Relaxed structures from a DFT study of these cases:
- the reaction Co* + Cl* + HI(g) → CoI* + HCl(g) at a top Co atom (originally bonded to 5 Cl) on CoCl2(10-14)
- the reaction CoI* + Cl* → Co vacancy + CoClI(g) at a top Co atom (originally bonded to 5 Cl) on CoCl2(10-14)
- the reaction Co* + 2 Cl* → Co vacancy + CoCl2(g) at a top Co atom (originally bonded to 5 Cl) on CoCl2(10-14)
- the reaction Co* + 2 Cl* + HI(g) → Co vacancy + CoClI(g) + HCl(g) at a top Co atom (originally bonded to 5 Cl) on CoCl2(10-14)
- the etch reaction CoCl2(s) + HI(g) → CoClI(g) + HCl(g) of bulk CoCl2 (R-3m)
- a top Co atom (originally bonded to 5 Cl) carrying 1 I (the surface has 1 Cl fewer) on CoCl2(10-14)

They can include metastable forms and reference structures, such as a clean host or a free molecule. Learned potentials proposed many of the starting structures, and made any amorphous part.

A slab (47 Cl, 24 Co and 1 I atoms, net moment 72 μB), relaxed in r2SCAN+rVV10 with the first 18 atoms held:
72
Lattice="12.6963 0 0 4.9352 11.6979 0 0 0 27.5" pbc="T T F"
Cl 12.586 0.162 6.004
Cl 2.826 2.115 6
Cl 5.766 4.064 6.002
Cl 8.706 6.013 6.003
Cl 11.646 7.96 6.004
Cl 14.584 9.909 6.005
Cl 7.898 0.851 6.411
Cl 10.836 2.801 6.411
Cl 13.774 4.753 6.413
Cl 4.016 6.702 6.414
Cl 6.955 8.65 6.414
Cl 9.894 10.598 6.411
Co 10.335 0.365 6.519
Co 13.272 2.317 6.518
Co 3.514 4.268 6.518
Co 6.454 6.216 6.52
Co 9.395 8.165 6.52
Co 12.332 10.114 6.519
Cl 10.188 0.601 8.841
Co 7.769 1.046 8.805
Co 10.73 2.968 8.827
Co 13.678 4.878 8.838
Co 3.925 6.839 8.842
Co 6.876 8.789 8.839
Cl 12.174 10.341 8.84
Co 9.782 10.762 8.827
Cl 5.389 1.421 8.887
Cl 13.134 2.501 8.856
Cl 8.347 3.385 8.886
Cl 3.388 4.452 8.855
Cl 11.3 5.3 8.928
Cl 6.333 6.405 8.857
Cl 14.235 7.209 8.936
Cl 9.277 8.365 8.857
Cl 4.512 9.181 8.938
Cl 7.412 11.143 8.928
Cl 7.708 1.138 11.254
Co 5.34 1.508 11.341
Cl 10.664 3.004 11.282
Co 8.283 3.465 11.34
Cl 13.625 4.906 11.3
Cl 3.886 6.895 11.297
Cl 6.869 8.848 11.302
Cl 9.775 10.834 11.282
Cl 2.955 1.906 11.373
Cl 5.879 3.891 11.351
Co 11.244 5.334 11.393
Cl 8.846 5.816 11.373
Co 14.191 7.231 11.423
Co 4.508 9.23 11.425
I 14.582 9.912 11.365
Co 7.402 11.207 11.394
Cl 5.024 11.643 11.45
Cl 11.77 7.693 11.451
Co 2.874 2.075 13.722
Co 5.795 4.046 13.698
Co 8.743 5.971 13.723
Co 12.677 0.069 13.81
Cl 5.302 1.601 13.765
Cl 8.215 3.537 13.767
Cl 11.16 5.424 13.817
Cl 14.144 7.326 13.842
Co 11.719 7.851 13.812
Cl 4.438 9.314 13.844
Cl 7.352 11.321 13.816
Co 14.688 9.779 13.986
Cl 3.554 4.23 14.245
Cl 6.495 6.186 14.241
Cl 13.337 2.244 14.293
Cl 9.459 8.095 14.294
Cl 10.492 0.21 14.569
Cl 12.441 9.922 14.566

A slab (47 Cl, 24 Co and 1 I atoms, net moment 72 μB), relaxed in r2SCAN+rVV10 with the first 18 atoms held:
72
Lattice="12.6963 0 0 4.9352 11.6979 0 0 0 27.5" pbc="T T F"
Cl 12.586 0.162 6.004
Cl 2.826 2.115 6
Cl 5.766 4.064 6.002
Cl 8.706 6.013 6.003
Cl 11.646 7.96 6.004
Cl 14.584 9.909 6.005
Cl 7.898 0.851 6.411
Cl 10.836 2.801 6.411
Cl 13.774 4.753 6.413
Cl 4.016 6.702 6.414
Cl 6.955 8.65 6.414
Cl 9.894 10.598 6.411
Co 10.335 0.365 6.519
Co 13.272 2.317 6.518
Co 3.514 4.268 6.518
Co 6.454 6.216 6.52
Co 9.395 8.165 6.52
Co 12.332 10.114 6.519
Co 7.793 1.008 8.821
Co 10.733 2.959 8.824
Co 13.664 4.919 8.827
Co 3.907 6.862 8.832
Co 6.85 8.81 8.824
Co 9.795 10.75 8.823
Cl 10.197 0.576 8.855
Cl 5.412 1.406 8.871
Cl 13.132 2.53 8.854
Cl 8.351 3.357 8.878
Cl 3.371 4.481 8.853
Cl 11.283 5.311 8.888
Cl 6.316 6.429 8.855
Cl 14.219 7.27 8.899
Cl 9.256 8.372 8.856
Cl 4.468 9.213 8.889
Cl 12.195 10.319 8.856
Cl 7.413 11.155 8.876
Cl 7.726 1.099 11.271
Co 5.347 1.507 11.309
Cl 2.948 1.934 11.283
Cl 10.667 3.043 11.271
Co 8.284 3.445 11.32
Cl 5.885 3.888 11.283
Cl 13.603 5.003 11.274
Co 11.226 5.396 11.336
Cl 8.823 5.821 11.305
Cl 3.851 6.955 11.274
Co 14.156 7.36 11.346
Cl 6.798 8.899 11.27
Co 4.411 9.303 11.332
Cl 9.735 10.852 11.271
Co 7.354 11.249 11.32
Cl 4.958 11.679 11.304
Cl 11.745 7.782 11.354
Cl 14.706 9.746 11.355
Co 12.639 0.202 13.645
Co 2.811 2.175 13.617
Co 5.715 4.095 13.621
Co 8.643 5.977 13.644
Cl 5.229 1.687 13.731
Cl 8.166 3.579 13.739
Cl 14.062 7.501 13.732
Co 11.568 7.889 13.71
Co 14.676 9.953 13.708
Cl 7.277 11.414 13.742
Cl 11.115 5.493 13.755
Cl 4.367 9.439 13.755
Cl 13.278 2.372 14.146
Cl 3.47 4.333 14.119
Cl 6.396 6.228 14.145
Cl 10.418 0.431 14.17
Cl 9.298 8.111 14.17
I 12.216 10.285 14.585

A slab (47 Cl, 24 Co and 1 I atoms, net moment 72 μB), relaxed in r2SCAN+rVV10 with the first 18 atoms held:
72
Lattice="12.6963 0 0 4.9352 11.6979 0 0 0 27.5" pbc="T T F"
Cl 12.586 0.162 6.004
Cl 2.826 2.115 6
Cl 5.766 4.064 6.002
Cl 8.706 6.013 6.003
Cl 11.646 7.96 6.004
Cl 14.584 9.909 6.005
Cl 7.898 0.851 6.411
Cl 10.836 2.801 6.411
Cl 13.774 4.753 6.413
Cl 4.016 6.702 6.414
Cl 6.955 8.65 6.414
Cl 9.894 10.598 6.411
Co 10.335 0.365 6.519
Co 13.272 2.317 6.518
Co 3.514 4.268 6.518
Co 6.454 6.216 6.52
Co 9.395 8.165 6.52
Co 12.332 10.114 6.519
Co 7.792 1.01 8.817
Co 10.734 2.957 8.82
Co 13.667 4.91 8.824
Co 3.912 6.86 8.836
Co 6.847 8.814 8.83
Co 9.792 10.754 8.824
Cl 10.2 0.574 8.855
Cl 5.41 1.408 8.871
Cl 13.135 2.524 8.854
Cl 8.353 3.358 8.871
Cl 3.376 4.48 8.854
Cl 11.286 5.307 8.872
Cl 6.316 6.431 8.857
Cl 14.227 7.263 8.897
Cl 9.249 8.376 8.855
Cl 4.468 9.211 8.916
Cl 12.194 10.32 8.853
Cl 7.406 11.156 8.892
Cl 7.733 1.098 11.258
Co 5.357 1.507 11.315
Cl 2.961 1.951 11.286
Cl 10.673 3.05 11.261
Co 8.288 3.447 11.313
Cl 5.892 3.892 11.293
Cl 13.597 4.991 11.271
Co 11.216 5.4 11.317
Cl 8.814 5.829 11.295
Cl 3.849 6.944 11.289
Co 14.147 7.336 11.343
Cl 11.737 7.778 11.289
Cl 6.797 8.9 11.289
Cl 9.741 10.851 11.269
Co 7.366 11.259 11.343
Co 4.417 9.288 11.374
Cl 14.715 9.716 11.354
Cl 4.958 11.663 11.352
Co 2.819 2.166 13.627
Co 5.77 4.062 13.641
Co 8.709 6.021 13.639
Co 11.604 7.992 13.632
Co 12.513 0.277 13.67
Cl 5.274 1.662 13.728
Cl 8.204 3.578 13.716
Cl 11.107 5.535 13.733
Cl 13.976 7.478 13.736
Co 14.511 10.03 13.668
Cl 7.301 11.474 13.736
Cl 10.235 0.529 14.006
Cl 3.517 4.309 14.144
Cl 9.358 8.191 14.145
Cl 13.265 2.389 14.172
Cl 6.472 6.195 14.2
I 4.396 9.322 14.215
Cl 12.272 10.154 14.176

A molecule (1 Cl, 1 Co and 1 I atoms, net moment 3 μB), relaxed in r2SCAN+rVV10:
3
pbc="F F F"
Co -0.013 -0.015 0.101
Cl -0.054 -0.154 2.167
I 0.067 0.168 -2.268
